Relaxed structures: Pmc21 AlInN2(100) [wurtzite (11-20)] on F-43m GaP(110)

2 cells of AlInN2(100) on 3 of GaP(110), with [001] along [001]; the film is strained by +1.2% and +0.0% in the plane and −0.3% along its normal. The learned potential PET-MAD placed the film on the substrate, for up to three pairs of terminations. DFT then relaxed up to 6 Å on each side of the interface, with the rest of the substrate held and the rest of the film rigid, and the same atoms of each slab alone.

The interface (24 Al, 30 Ga, 24 In, 48 N and 30 P atoms), relaxed in r2SCAN+rVV10:
156
Lattice="0 5.4344 0 -11.5282 0 0 0 0 51.2" pbc="T T F"
P -7.692 1.202 6.832
P -3.849 1.202 6.832
P -0.006 1.202 6.832
Ga -9.613 2.338 7.432
Ga -5.77 2.338 7.432
Ga -1.927 2.338 7.432
Ga -7.686 0.001 8.882
Ga -3.843 0.001 8.882
Ga -0.001 0.001 8.882
P -9.609 4.078 8.967
P -5.766 4.078 8.967
P -1.923 4.078 8.967
P -7.686 1.336 10.859
P -3.843 1.336 10.859
P -0.001 1.336 10.859
Ga -9.606 2.704 10.896
Ga -5.763 2.704 10.896
Ga -1.92 2.704 10.896
Ga -7.685 0 12.795
Ga -3.843 0 12.795
Ga 0 0 12.795
P -9.607 4.076 12.795
P -5.764 4.076 12.795
P -1.921 4.076 12.795
P -7.685 1.359 14.716
P -3.843 1.359 14.716
P 0 1.359 14.716
Ga -9.607 2.717 14.716
Ga -5.764 2.717 14.716
Ga -1.921 2.717 14.716
Ga -7.685 0 16.637
Ga -3.843 0 16.637
Ga 0 0 16.637
P -9.607 4.076 16.637
P -5.764 4.076 16.637
P -1.921 4.076 16.637
P -7.685 1.359 18.559
P -3.843 1.359 18.559
P 0 1.359 18.559
Ga -9.607 2.717 18.559
Ga -5.764 2.717 18.559
Ga -1.921 2.717 18.559
P -5.804 4.089 20.423
P -1.88 4.103 20.439
Ga -3.844 5.383 20.416
Ga -11.484 0.036 20.526
Ga -7.726 0.03 20.547
P -9.608 4.066 20.554
P -3.834 1.359 22.231
Ga -5.825 2.635 22.245
Ga -1.887 2.667 22.27
P -11.476 1.39 22.514
P -7.76 1.353 22.574
Ga -9.587 2.843 22.589
P -5.742 4.05 24.003
Ga -3.809 5.41 24.078
P -1.975 3.928 24.181
Ga -0.313 0.049 24.446
Ga -7.27 0.198 24.648
P -9.645 4.208 24.823
In -9.856 1.015 26.205
In -0.901 2.936 26.227
N -10.025 3.244 26.208
N -0.491 0.82 26.294
N -6.558 0.94 26.288
In -6.152 3.059 26.283
In -4.246 0.435 26.443
N -4.393 3.838 26.996
N -7.407 3.907 27.88
Al -7.221 0.344 27.97
Al -1.391 0.31 27.975
N -8.903 1.2 28.035
N -3.042 1.223 28.036
Al -9.038 3.09 28.022
N -1.551 3.868 27.998
Al -3.296 3.097 28.185
In -6.217 3.097 29.548
In -4.191 0.315 29.631
N -0.52 0.846 29.614
N -6.306 0.873 29.586
In -0.445 3.032 29.627
N -9.88 3.574 29.645
In -9.967 0.315 29.652
N -4.136 3.588 29.81
Al -7.129 0.325 31.279
Al -1.365 0.325 31.279
N -8.841 1.121 31.28
N -3.077 1.121 31.28
Al -8.977 3.015 31.279
Al -3.213 3.015 31.279
N -7.283 3.864 31.279
N -1.519 3.864 31.279
In -9.929 0.299 32.92
In -4.165 0.299 32.92
N -6.259 0.859 32.919
N -0.495 0.859 32.919
In -6.178 3.05 32.918
In -0.414 3.05 32.918
N -9.84 3.542 32.918
N -4.076 3.542 32.918
Al -7.129 0.325 34.559
Al -1.365 0.325 34.559
N -8.841 1.121 34.559
N -3.077 1.121 34.559
Al -8.977 3.015 34.558
Al -3.213 3.015 34.558
N -7.283 3.864 34.558
N -1.519 3.864 34.558
In -9.929 0.299 36.199
In -4.165 0.299 36.199
N -6.259 0.859 36.198
N -0.495 0.859 36.198
In -6.178 3.05 36.198
In -0.414 3.05 36.198
N -9.84 3.542 36.198
N -4.076 3.542 36.198
Al -7.129 0.325 37.838
Al -1.365 0.325 37.838
N -8.841 1.121 37.839
N -3.077 1.121 37.839
Al -8.977 3.015 37.838
Al -3.213 3.015 37.838
N -7.283 3.864 37.838
N -1.519 3.864 37.838
In -9.929 0.299 39.478
In -4.165 0.299 39.478
N -6.259 0.859 39.478
N -0.495 0.859 39.478
In -6.178 3.05 39.477
In -0.414 3.05 39.477
N -9.84 3.542 39.477
N -4.076 3.542 39.477
Al -7.14 0.317 41.082
Al -1.376 0.317 41.082
N -8.851 1.126 41.128
N -3.087 1.126 41.128
Al -8.962 3.024 41.084
Al -3.198 3.024 41.084
N -7.258 3.849 41.131
N -1.493 3.849 41.131
N -6.256 0.879 42.714
N -0.492 0.879 42.714
N -9.845 3.593 42.713
N -4.081 3.593 42.713
In -9.957 0.347 42.836
In -4.194 0.347 42.836
In -6.144 3.067 42.837
In -0.38 3.067 42.837
Al -7.346 0.253 44.096
Al -1.581 0.253 44.096
Al -8.757 2.97 44.096
Al -2.993 2.97 44.096
N -8.825 1.216 44.402
N -3.061 1.216 44.402
N -7.278 3.933 44.403
N -1.514 3.933 44.403

The strained slab of Pmc21 AlInN2(100) [wurtzite (11-20)] alone (24 Al, 24 In and 48 N atoms), relaxed in r2SCAN+rVV10:
96
Lattice="0 5.4344 0 -11.5282 0 0 0 0 32" pbc="T T F"
In -10.026 0.256 7.038
In -4.262 0.256 7.038
N -6.239 0.91 7.022
N -0.475 0.91 7.022
In -6.108 2.973 7.041
In -0.344 2.973 7.041
N -9.895 3.627 7.024
N -4.131 3.627 7.024
N -8.831 1.171 8.544
N -3.067 1.171 8.544
N -7.303 3.89 8.545
N -1.539 3.89 8.545
Al -7.134 0.348 8.564
Al -1.37 0.348 8.564
Al -9 3.063 8.565
Al -3.236 3.063 8.566
In -9.937 0.328 10.211
In -4.173 0.328 10.211
N -6.279 0.861 10.236
N -0.515 0.861 10.235
In -6.196 3.055 10.216
In -0.432 3.055 10.216
N -9.853 3.569 10.239
N -4.089 3.569 10.239
Al -7.139 0.337 11.857
Al -1.375 0.337 11.857
N -8.851 1.133 11.858
N -3.087 1.133 11.858
Al -8.986 3.027 11.857
Al -3.222 3.027 11.857
N -7.293 3.876 11.857
N -1.529 3.876 11.857
In -9.938 0.311 13.498
In -4.174 0.311 13.498
N -6.269 0.871 13.497
N -0.505 0.871 13.497
In -6.187 3.063 13.496
In -0.423 3.063 13.496
N -9.85 3.555 13.496
N -4.086 3.555 13.496
Al -7.139 0.337 15.137
Al -1.375 0.337 15.137
N -8.851 1.133 15.137
N -3.087 1.133 15.137
Al -8.986 3.027 15.136
Al -3.222 3.027 15.136
N -7.293 3.876 15.136
N -1.529 3.876 15.136
In -9.938 0.311 16.777
In -4.174 0.311 16.777
N -6.269 0.871 16.776
N -0.505 0.871 16.776
In -6.187 3.063 16.776
In -0.423 3.063 16.776
N -9.85 3.555 16.776
N -4.086 3.555 16.776
Al -7.139 0.337 18.416
Al -1.375 0.337 18.416
N -8.851 1.133 18.417
N -3.087 1.133 18.417
Al -8.986 3.027 18.416
Al -3.222 3.027 18.416
N -7.293 3.876 18.416
N -1.529 3.876 18.416
In -9.938 0.311 20.056
In -4.174 0.311 20.056
N -6.269 0.871 20.056
N -0.505 0.871 20.056
In -6.187 3.063 20.055
In -0.423 3.063 20.055
N -9.85 3.555 20.055
N -4.086 3.555 20.055
Al -7.149 0.33 21.66
Al -1.385 0.33 21.66
N -8.861 1.139 21.706
N -3.096 1.139 21.706
Al -8.972 3.037 21.662
Al -3.208 3.037 21.662
N -7.267 3.862 21.709
N -1.503 3.862 21.709
N -6.266 0.892 23.292
N -0.502 0.892 23.292
N -9.855 3.605 23.291
N -4.091 3.605 23.291
In -9.967 0.359 23.414
In -4.203 0.359 23.414
In -6.154 3.08 23.415
In -0.39 3.08 23.415
Al -7.355 0.265 24.674
Al -1.591 0.265 24.674
Al -8.767 2.982 24.674
Al -3.002 2.982 24.674
N -8.835 1.228 24.98
N -3.071 1.228 24.98
N -7.288 3.946 24.981
N -1.524 3.946 24.981

The interface (24 Al, 30 Ga, 24 In, 48 N and 30 P atoms), relaxed in r2SCAN+rVV10:
156
Lattice="0 5.4344 0 -11.5282 0 0 0 0 50.4" pbc="T T F"
P -7.692 1.202 6.601
P -3.849 1.202 6.601
P -0.006 1.202 6.601
Ga -9.613 2.338 7.201
Ga -5.77 2.338 7.201
Ga -1.927 2.338 7.201
Ga -7.686 0.001 8.65
Ga -3.843 0.001 8.65
Ga -0.001 0.001 8.65
P -9.609 4.078 8.736
P -5.766 4.078 8.736
P -1.923 4.078 8.736
P -7.686 1.336 10.628
P -3.843 1.336 10.628
P -0.001 1.336 10.628
Ga -9.606 2.704 10.665
Ga -5.763 2.704 10.665
Ga -1.92 2.704 10.665
Ga -7.685 0 12.564
Ga -3.843 0 12.564
Ga 0 0 12.564
P -9.607 4.076 12.564
P -5.764 4.076 12.564
P -1.921 4.076 12.564
P -7.685 1.359 14.485
P -3.843 1.359 14.485
P 0 1.359 14.485
Ga -9.607 2.717 14.485
Ga -5.764 2.717 14.485
Ga -1.921 2.717 14.485
Ga -7.685 0 16.407
Ga -3.843 0 16.407
Ga 0 0 16.407
P -9.607 4.076 16.407
P -5.764 4.076 16.407
P -1.921 4.076 16.407
P -7.685 1.359 18.328
P -3.843 1.359 18.328
P 0 1.359 18.328
Ga -9.607 2.717 18.328
Ga -5.764 2.717 18.328
Ga -1.921 2.717 18.328
Ga -7.738 0.011 20.235
P -5.778 4.146 20.162
Ga -3.824 5.395 20.195
P -1.911 4.023 20.312
P -9.629 4.051 20.334
Ga 0 5.411 20.26
P -7.669 1.529 22.023
Ga -5.733 2.8 22.032
P -3.929 1.32 22.064
P -11.503 1.268 22.242
Ga -1.956 2.528 22.194
Ga -9.658 2.739 22.354
Ga -7.539 0.243 23.896
Ga -4.03 0.118 24.04
P -5.848 4.026 23.978
P -2.117 4.033 23.986
Ga -0.101 5.384 24.197
P -10.056 3.497 24.674
N -2.205 3.686 25.747
N -0.85 0.9 25.792
N -6.961 1.043 25.829
N -8.662 3.667 25.813
Al -6.812 2.881 25.853
Al -8.594 0.151 26.024
Al -2.599 0.196 26.01
Al -0.568 2.726 25.976
In -5.662 0.175 27.304
In -3.674 2.863 27.28
N -5.818 3.4 27.432
In -11.457 0.025 27.536
N -9.401 0.593 27.633
N -3.542 0.672 27.562
In -9.438 2.747 27.599
N -11.496 3.301 27.652
N -6.733 0.903 29.081
N -1.032 0.884 29.148
Al -6.597 2.804 29.122
N -2.627 3.599 29.057
Al -8.43 0.065 29.18
Al -2.729 0.068 29.166
Al -0.918 2.777 29.182
N -8.296 3.613 29.158
In -11.446 0.09 30.777
In -5.682 0.09 30.777
N -9.345 0.582 30.777
N -3.581 0.582 30.777
In -9.433 2.774 30.779
In -3.669 2.774 30.779
N -5.764 3.333 30.778
N 0.001 3.333 30.778
Al -8.481 0.055 32.417
Al -2.717 0.055 32.417
N -6.788 0.904 32.417
N -1.024 0.904 32.417
Al -6.634 2.799 32.417
Al -0.87 2.799 32.417
N -8.345 3.596 32.418
N -2.581 3.596 32.418
In -11.446 0.09 34.057
In -5.682 0.09 34.057
N -9.345 0.582 34.057
N -3.581 0.582 34.057
In -9.433 2.774 34.058
In -3.669 2.774 34.058
N -5.764 3.333 34.057
N 0.001 3.333 34.057
Al -8.481 0.055 35.697
Al -2.717 0.055 35.697
N -6.788 0.904 35.697
N -1.024 0.904 35.697
Al -6.634 2.799 35.697
Al -0.87 2.799 35.697
N -8.345 3.596 35.698
N -2.581 3.596 35.698
In -11.446 0.09 37.336
In -5.682 0.09 37.336
N -9.345 0.582 37.336
N -3.581 0.582 37.336
In -9.433 2.774 37.337
In -3.669 2.774 37.337
N -5.764 3.333 37.337
N 0.001 3.333 37.337
Al -8.481 0.055 38.976
Al -2.717 0.055 38.976
N -6.788 0.904 38.976
N -1.024 0.904 38.976
Al -6.634 2.799 38.976
Al -0.87 2.799 38.976
N -8.345 3.596 38.977
N -2.581 3.596 38.977
In -11.451 0.085 40.603
In -5.687 0.085 40.603
N -9.346 0.597 40.601
N -3.582 0.597 40.601
In -9.436 2.791 40.612
In -3.671 2.791 40.612
N -5.774 3.323 40.605
N -0.01 3.323 40.605
Al -8.488 0.088 42.264
Al -2.724 0.088 42.264
N -6.79 0.911 42.283
N -1.026 0.911 42.283
Al -6.632 2.807 42.267
Al -0.868 2.807 42.267
N -8.332 3.628 42.285
N -2.567 3.628 42.285
N -9.377 0.659 43.809
N -3.613 0.659 43.809
In -9.538 2.712 43.776
In -3.774 2.712 43.776
N -11.51 3.374 43.816
N -5.746 3.374 43.816
In -11.347 5.428 43.77
In -5.583 5.428 43.77

The strained slab of Pmc21 AlInN2(100) [wurtzite (11-20)] alone (24 Al, 24 In and 48 N atoms), relaxed in r2SCAN+rVV10:
96
Lattice="0 5.4344 0 -11.5282 0 0 0 0 32" pbc="T T F"
N -6.935 0.998 7.005
N -1.171 0.998 7.005
N -8.488 3.715 7.006
N -2.724 3.715 7.006
Al -8.417 0.037 7.309
Al -2.653 0.037 7.309
Al -7.005 2.754 7.31
Al -1.241 2.754 7.31
In -5.805 0.137 8.582
In -0.041 0.137 8.582
In -9.617 2.853 8.584
In -3.853 2.853 8.584
N -9.499 0.666 8.703
N -3.735 0.666 8.703
N -5.922 3.386 8.703
N -0.158 3.386 8.703
Al -8.62 0.101 10.332
Al -2.856 0.101 10.332
N -6.919 0.929 10.287
N -1.155 0.929 10.287
Al -6.801 2.829 10.335
Al -1.037 2.829 10.335
N -8.507 3.638 10.292
N -2.743 3.638 10.292
In -5.836 0.128 11.943
In -0.072 0.128 11.943
N -9.499 0.62 11.943
N -3.735 0.62 11.943
In -9.587 2.811 11.944
In -3.823 2.811 11.944
N -5.918 3.371 11.944
N -0.154 3.371 11.944
Al -8.635 0.093 13.583
Al -2.871 0.093 13.583
N -6.942 0.942 13.583
N -1.178 0.942 13.583
Al -6.788 2.837 13.583
Al -1.024 2.837 13.583
N -8.499 3.633 13.584
N -2.735 3.633 13.584
In -5.836 0.128 15.222
In -0.072 0.128 15.222
N -9.499 0.62 15.222
N -3.735 0.62 15.222
In -9.587 2.811 15.224
In -3.823 2.811 15.224
N -5.918 3.371 15.223
N -0.154 3.371 15.223
Al -8.635 0.093 16.862
Al -2.871 0.093 16.862
N -6.942 0.942 16.862
N -1.178 0.942 16.862
Al -6.788 2.837 16.862
Al -1.024 2.837 16.862
N -8.499 3.633 16.863
N -2.735 3.633 16.863
In -5.836 0.128 18.502
In -0.072 0.128 18.502
N -9.499 0.62 18.502
N -3.735 0.62 18.502
In -9.587 2.811 18.503
In -3.823 2.811 18.503
N -5.918 3.371 18.502
N -0.154 3.371 18.502
Al -8.635 0.093 20.142
Al -2.871 0.093 20.142
N -6.942 0.942 20.141
N -1.178 0.942 20.141
Al -6.788 2.837 20.142
Al -1.024 2.837 20.142
N -8.499 3.633 20.142
N -2.735 3.633 20.142
In -5.841 0.122 21.768
In -0.077 0.122 21.768
N -9.501 0.635 21.767
N -3.736 0.635 21.767
In -9.59 2.829 21.777
In -3.826 2.829 21.777
N -5.928 3.361 21.771
N -0.164 3.361 21.771
Al -8.642 0.126 23.43
Al -2.878 0.126 23.43
N -6.945 0.949 23.448
N -1.181 0.949 23.448
Al -6.786 2.845 23.433
Al -1.022 2.845 23.433
N -8.486 3.666 23.451
N -2.722 3.666 23.451
In -11.501 0.032 24.936
In -5.737 0.032 24.936
In -9.692 2.75 24.942
In -3.928 2.75 24.942
N -9.531 0.697 24.975
N -3.767 0.697 24.975
N -5.9 3.412 24.982
N -0.136 3.412 24.982
